Relaxed structures: amorphous Si35Y29Ta24Al12 oxide

A learned potential made each cell by melting and quenching, and set its density. DFT then relaxed only the atoms.

A cell of the glass (Al3O54Si10Ta7Y8), relaxed in r2SCAN:
82
Lattice="10.4432 0 0 0 10.4432 0 0 0 10.4432" pbc="T T T"
O 5.65 3.385 0.09
O 0.338 9.295 0.071
Si 1.751 10.146 0.056
Ta 1.28 3.023 0.486
O 3.14 3.511 0.532
O 8.749 7.629 0.589
O 9.8 3.151 0.785
Si 4.515 4.298 0.766
Si 7.504 6.561 0.782
Y 4.326 8.404 0.911
Si 9.559 8.941 1.11
O 8.126 5.12 1.242
Si 7.147 0.577 1.251
O 8.529 10.155 1.321
O 0.916 4.946 1.571
O 6.225 7.107 1.574
O 2.51 10.146 1.554
O 2.567 7.245 1.697
O 5.848 10.103 1.651
Al 9.638 4.53 2.022
O 1.743 2.12 2.246
O 7.154 1.729 2.448
O 4.794 4.52 2.369
O 10.327 8.607 2.522
Ta 1.178 6.572 2.717
Si 2.521 0.83 2.763
O 9.75 6.037 3.131
O 4.1 1.016 3.241
O 4.457 8.504 3.213
O 9.137 3.547 3.377
Al 5.274 10.004 3.413
Al 8.397 2.023 3.683
Y 4.482 6.437 3.707
Y 5.319 2.881 3.826
O 9.309 0.556 3.94
O 2.272 5.654 3.932
O 1.74 0.192 4.054
Ta 10.143 9.407 4.439
O 1.077 7.752 4.505
Y 8.655 5.226 4.831
O 6.3 10.264 4.784
O 7.288 2.722 5.008
O 6.169 5.644 4.958
O 3.939 3.446 5.244
O 8.845 8.492 5.319
Si 1.88 0.445 5.716
Ta 1.825 6.492 5.843
O 3.649 6.902 5.808
O 1.797 2.034 6.039
O 9.493 3.588 6.119
O 0.502 10.076 6.075
O 10.383 5.869 6.169
O 5.899 7.957 6.335
O 3.175 10.2 6.281
Si 6.284 6.361 6.438
Si 2.931 3.171 6.467
Ta 6.868 9.655 6.624
O 8.216 0.689 6.678
O 1.968 4.543 6.693
Ta 8.059 2.483 6.847
O 7.848 6.155 6.76
O 1.593 7.61 7.327
Y 9.527 7.512 7.519
Y 3.731 8.602 7.532
Ta 0.097 4.325 7.722
O 5.378 5.772 7.688
O 5.544 10.37 7.702
O 3.656 2.709 7.803
O 7.941 8.835 7.907
O 6.66 2.946 7.969
O 9.229 2.955 8.396
O 9.842 5.664 8.715
Y 5.097 1.768 8.953
O 1.197 3.7 9.138
Si 5.474 6.323 9.217
O 5.039 7.867 9.262
O 2.924 9.493 9.607
O 7.013 6.057 9.707
Y 7.844 3.443 10.084
O 1.404 1.244 10.173
O 7.059 1.272 10.254
O 4.446 5.678 10.319

A cell of the glass (Al4O53Si10Ta6Y8), relaxed in r2SCAN:
81
Lattice="10.3812 0 0 0 10.3812 0 0 0 10.3812" pbc="T T T"
Si 6.43 6.57 0.02
Si 0.646 8.8 0.035
O 2.12 9.49 0.036
Ta 0.045 2.879 0.249
O 4.612 9.69 0.428
O 8.879 3.826 0.542
O 0.973 7.299 0.514
Ta 7.655 1.816 0.649
O 7.69 7.256 0.76
Y 9.586 5.997 1.142
O 5.189 6.912 1.099
O 10.105 9.519 1.146
O 1.014 4.244 1.221
O 7.483 0.142 1.276
Ta 2.952 3.853 1.324
Al 3.137 9.966 1.602
O 9.927 1.642 1.696
Y 6.091 9.063 2.031
O 3.202 5.574 2.079
O 7.194 2.725 2.247
Si 0.181 0.236 2.288
O 3.034 8.28 2.289
O 1.775 0.396 2.38
O 3.518 2.636 2.598
O 4.484 0.14 2.834
Al 4.855 6.158 2.83
O 8.563 5.03 2.924
O 5.856 4.783 2.957
Si 7.266 4.089 3.145
O 0.55 6.416 3.39
Ta 2.251 7.182 3.6
O 5.85 7.536 3.651
O 9.925 10.244 3.697
Ta 4.075 1.499 4.186
O 3.75 6.287 4.33
O 7.411 9.275 4.645
O 7.531 3.64 4.72
Y 9.505 5.525 4.924
O 5.807 1.66 4.968
Si 6.762 7.825 4.984
Al 8.885 10.127 5.047
O 3.404 3.053 5.194
O 2.114 8.097 5.22
O 3.139 0.407 5.289
O 7.862 6.731 5.257
O 8.427 1.355 5.636
Si 7.113 2.358 5.644
O 2.01 5.073 6.27
O 5.82 7.922 6.403
O 9.845 9.513 6.448
Si 3.201 3.985 6.468
Y 3.556 6.804 6.582
O 9.85 4.259 6.662
O 4.559 4.822 6.89
O 10.302 6.974 6.91
Y 2.036 9.784 6.852
O 7.051 2.792 7.199
Y 9.483 2.287 7.511
Si 9.603 8.31 7.547
O 1.188 1.239 7.846
O 3.019 3.17 7.885
O 8.036 8.14 7.857
Si 6.436 8.377 7.902
Ta 0.541 5.377 8.031
O 3.225 8.406 7.959
O 6.107 9.881 8.279
O 3.665 0.875 8.623
Y 5.512 3.741 8.634
Si 2.416 1.893 8.711
O 2.221 6.027 8.677
O 0.433 3.547 8.851
O 0.058 8.839 8.864
O 5.79 7.39 9.054
O 9.758 5.917 9.296
Al 5.095 0.312 9.428
O 9.027 1.67 9.609
O 6.589 5.087 9.85
O 6.086 1.79 9.932
Y 3.218 7.513 10.048
O 2.049 2.214 10.298
O 4.101 4.013 10.332

A cell of the glass (Al3O52Si9Ta7Y8), relaxed in r2SCAN:
79
Lattice="10.3125 0 0 0 10.3125 0 0 0 10.3125" pbc="T T T"
O 0.842 4.588 0.368
Si 4.66 2.024 0.503
Ta 3.234 8.138 0.455
O 3.059 1.733 0.602
O 7.191 8.894 0.601
O 5.522 0.686 0.905
O 0.162 2.05 0.925
O 1.912 9.552 0.886
Al 2.133 5.516 0.963
O 7.765 6.19 1.197
Ta 6.761 4.576 1.341
O 5.118 3.291 1.432
O 1.716 7.162 1.44
O 9.472 8.197 1.844
O 7.844 3.363 2.078
O 2.873 4.504 2.188
O 3.946 8.463 2.243
Ta 0.813 8.771 2.425
Y 2.007 1.876 2.526
O 5.7 5.526 2.666
Y 7.405 8.021 2.703
O 0.548 0.27 2.946
Y 9.058 1.752 2.975
O 0.393 3.115 3.546
Ta 4.242 4.556 3.499
O 8.109 10.097 3.634
O 3.506 0.431 3.702
Si 4.164 9.233 3.711
O 5.783 9.265 3.866
O 1.286 8.018 4.004
O 5.342 3.231 4.366
O 2.694 3.23 4.488
O 3.789 5.874 4.635
Si 1.152 3.942 4.721
O 1.229 5.519 4.671
O 8.162 2.581 4.78
Al 2.306 6.916 5.027
O 7.811 7.713 5.013
O 3.59 8.437 5.022
Ta 7.241 9.861 5.304
Y 3.777 1.594 5.687
Ta 6.797 3.278 5.731
O 7.027 5.171 5.743
O 6.284 1.099 5.957
O 0.577 3.487 6.187
O 8.739 10.228 6.431
O 6.242 8.676 6.53
Ta 7.177 6.894 6.712
O 5.072 2.996 6.917
O 2.372 7.019 6.865
O 0.472 8.69 6.99
O 2.064 1.592 7.241
Y 4.211 8.46 7.268
O 4.27 0.29 7.38
Si 1.435 3.065 7.487
O 5.476 6.498 7.526
O 7.534 3.168 7.606
Si 9.413 9.346 7.598
Al 5.582 1.385 7.911
O 2.492 4.17 7.923
Si 1.338 7.676 7.943
O 8.348 8.123 7.897
O 8.118 5.748 8.167
Y 4.465 4.602 8.396
Si 7.778 4.275 8.741
O 0.514 2.679 8.809
O 6.604 0.283 8.853
O 2.41 8.629 8.853
O 0.443 6.905 8.995
O 9.875 9.941 9.024
Y 1.508 0.605 9.345
O 4.921 2.403 9.271
O 6.432 4.529 9.685
O 8.809 3.816 9.895
O 4.799 8.859 9.853
Y 8.893 7.416 9.982
Si 0.01 3.318 10.242
O 3.458 6.255 10.245
Si 6.121 9.855 10.189

A cell of the glass (Al3O54Si10Ta7Y8), relaxed in r2SCAN:
82
Lattice="10.4432 0 0 0 10.4432 0 0 0 10.4432" pbc="T T T"
O 9.687 0.163 0.286
O 1.028 8.834 0.331
Ta 0.274 6.839 0.553
O 6.63 5.364 0.937
Y 4.482 3.796 1.027
Y 8.576 4.043 1.011
O 3.542 0.253 1.396
O 9.246 7.934 1.35
Si 5.011 9.931 1.428
O 6.422 0.32 1.634
Si 9.974 0.728 1.782
O 6.434 2.887 1.774
O 10.19 5.469 1.838
O 1.06 1.297 1.881
O 2.178 7.003 1.859
O 8.819 1.873 2.071
Si 2.592 1.107 2.425
O 4.906 8.792 2.553
O 3.406 2.474 2.688
O 3.918 5.062 2.661
Si 9.115 8.478 2.861
O 9.717 10.011 2.907
Ta 7.041 1.689 3.079
Si 2.772 6.137 3.09
O 7.631 8.433 3.407
O 2.392 0.242 3.795
O 8.489 4.686 3.756
O 1.589 5.185 3.765
Al 6.07 8.942 3.842
O 9.993 7.491 3.864
Ta 10.164 5.628 4.015
O 6.15 0.285 4.218
O 6.224 2.993 4.291
O 3.411 6.931 4.371
O 8.487 1.83 4.58
Y 4.108 3.666 4.574
O 5.785 5.484 4.896
Al 7.188 4.374 4.958
Si 2.376 0.742 5.324
O 5.51 8.388 5.432
O 3.574 1.76 5.583
O 0.922 1.364 5.707
O 10.193 5.291 5.81
Ta 4.605 6.611 5.883
Ta 9.496 1.327 6.004
O 9.179 9.947 6.175
Y 5.25 0.114 6.307
O 2.827 9.898 6.26
O 3.671 4.973 6.388
O 7.599 4.205 6.655
O 0.741 8.271 6.685
O 5.891 2.031 6.915
O 8.604 7.575 7.115
Si 2.208 8.705 7.243
Si 9.701 8.732 7.154
O 3.29 7.519 7.265
O 9.005 2.287 7.477
O 5.833 6.565 7.481
Al 6.964 7.893 7.689
O 6.603 9.604 7.791
Y 9.619 4.734 7.878
Ta 6.825 2.996 8.147
O 1.172 3.683 8.188
Y 3.011 4.971 8.548
O 9.831 9.469 8.616
O 2.047 9.346 8.713
O 5.338 3.995 8.995
O 7.795 4.512 9.226
O 1.17 1.133 9.399
O 7.144 1.667 9.403
O 7.119 7.55 9.464
Si 1.168 2.784 9.6
O 9.708 6.188 9.65
Ta 6.298 5.841 9.659
O 1.797 6.444 9.728
Si 0.585 10.029 9.677
Y 7.363 10.005 9.877
O 4.416 6.106 10.043
O 2.636 3.316 10.201
O 10.244 3.266 10.311
Y 3.158 8.007 10.439
O 5.139 9.317 10.389

A cell of the glass (Al4O53Si10Ta6Y8), relaxed in r2SCAN:
81
Lattice="10.3812 0 0 0 10.3812 0 0 0 10.3812" pbc="T T T"
O 5.113 4.688 0.01
O 7.949 4.087 0.217
O 8.905 1.566 0.491
Y 5.772 2.661 0.628
Si 2.081 6.712 0.631
O 1.633 10.328 0.68
O 1.364 5.17 0.889
O 6.255 8.151 0.892
Ta 2.996 0.933 1.45
Y 6.802 5.736 1.441
O 6.869 0.341 1.508
O 1.843 2.584 1.491
O 8.885 6.312 1.583
O 4.356 9.862 1.778
Si 8.428 0.87 1.865
Si 5.907 9.419 1.877
Si 1.932 4.098 2.025
O 2.644 7.246 2.013
O 3.406 4.542 2.408
O 4.29 2.032 2.52
O 9.582 10.266 2.554
O 6.168 3.878 2.723
O 8.042 1.86 3.116
O 2.007 0.43 3.358
O 0.986 4.422 3.403
O 6.372 8.978 3.369
Al 4.425 3.615 3.517
O 7.103 6.326 3.563
Y 9.328 6.351 3.679
O 0.771 8.136 3.887
Ta 0.494 9.941 4.031
O 8.756 4.294 4.136
Y 3.013 7.259 4.11
Ta 7.332 3.199 4.247
O 4.63 5.717 4.309
O 2.83 3.033 4.662
Si 6.122 6.073 4.833
O 4.223 9.15 4.771
O 5.33 2.731 4.862
Si 1.619 4.054 4.897
Si 5.838 8.96 4.907
Y 3.742 0.991 5.065
O 8.861 7.848 5.3
O 9.574 0.229 5.385
O 2.181 5.474 5.481
O 6.075 7.513 5.634
O 6.644 4.806 5.703
O 6.466 10.23 5.687
O 1.759 9.945 5.765
O 7.585 2.261 6.019
O 0.559 3.526 6.037
Ta 8.17 0.51 6.573
O 9.653 5.744 6.63
O 2.643 7.594 6.758
Y 5.633 3.239 7.11
Ta 9.188 7.58 7.069
Si 1.945 9.019 7.094
O 4.298 1.442 7.199
Al 2.613 5.877 7.195
Si 0.031 4.445 7.296
O 7.915 9.058 7.517
O 0.378 8.608 7.621
O 4.143 5.16 7.854
O 1.273 5.158 8.082
O 8.871 1.142 8.166
O 2.65 9.822 8.297
O 9.527 3.757 8.467
Al 4.155 0.391 8.627
O 8.44 6.941 8.767
O 6.637 2.506 8.934
O 5.608 9.74 8.922
O 5.821 6.826 9.104
Si 4.594 5.795 9.334
Ta 6.923 8.466 9.323
Al 8.392 2.602 9.403
O 3.236 6.539 9.856
Y 0.102 9.502 9.89
Y 9.662 5.516 10.149
O 3.995 1.351 10.171
O 8.382 9.206 10.192
O 0.8 7.456 10.339

A cell of the glass (Al3O52Si9Ta7Y8), relaxed in r2SCAN:
79
Lattice="10.3125 0 0 0 10.3125 0 0 0 10.3125" pbc="T T T"
O 0.217 7.649 0.046
O 3.812 10.181 0.008
O 0.579 4.4 0.192
O 6.466 3.85 0.48
O 1.849 1.398 0.663
Ta 5.444 9.619 0.772
Ta 3.712 1.875 0.94
O 5.529 1.224 1.275
O 3.882 3.651 1.29
O 9.845 1.49 1.353
Ta 5.272 5.131 1.402
O 7.329 9.879 1.63
Y 7.611 2.244 1.724
Si 0.119 4.374 1.726
Al 0.277 7.403 1.718
O 6.619 6.294 1.83
O 8.827 4.125 1.89
O 4.629 8.587 2.132
O 8.918 7.691 2.211
Al 1.174 1.705 2.327
O 1.715 8.152 2.369
O 0.25 5.821 2.523
O 3.972 6.02 2.555
O 3.092 1.428 2.747
O 1.024 3.443 2.703
Si 8.108 8.994 2.7
Y 8.131 5.783 3.245
Ta 3.243 7.623 3.248
O 6.07 4.072 3.347
O 9.273 9.776 3.485
O 7.05 8.42 3.826
O 8.242 1.9 3.875
O 0.92 1.196 4.053
O 2.41 6.478 4.613
O 3.327 8.891 4.736
O 9.161 4.302 4.766
Y 3.207 0.734 4.85
Si 5.667 4.033 4.926
Y 1.046 4.764 4.911
Ta 9.784 0.43 5.029
Si 8.391 2.922 5.118
O 5.608 5.613 5.411
Si 7.506 8.302 5.374
O 4.383 3.155 5.466
O 8.391 6.962 5.462
O 6.946 3.374 5.767
O 0.638 9.632 5.898
O 8.097 9.711 5.917
O 9.202 1.943 6.168
Y 1.883 7.833 6.332
O 5.045 0.648 6.383
O 0.4 6.283 6.431
O 6.198 8.056 6.354
O 1.318 3.677 6.79
Si 5.851 6.483 6.78
O 2.749 1.317 6.948
Al 9.034 6.395 7.147
Ta 4.423 2.264 7.375
O 4.395 6.648 7.545
O 7.129 5.912 7.602
Y 6.674 10.208 7.631
O 4.868 4.193 7.997
O 9.208 7.924 8.088
O 6.144 1.937 8.184
O 9.354 4.814 8.162
O 1.51 8.711 8.359
Ta 0.775 4.128 8.5
Si 4.001 5.443 8.629
O 2.409 5.236 8.659
Y 7.183 3.803 8.768
Y 2.084 0.51 8.895
O 0.442 2.23 8.975
Si 0.028 8.531 9.057
O 3.637 2.173 9.178
O 6.184 9.143 9.454
O 10.046 10.166 9.464
O 8.265 1.967 9.761
Si 9.744 1.394 10.028
O 4.64 5.866 10.05
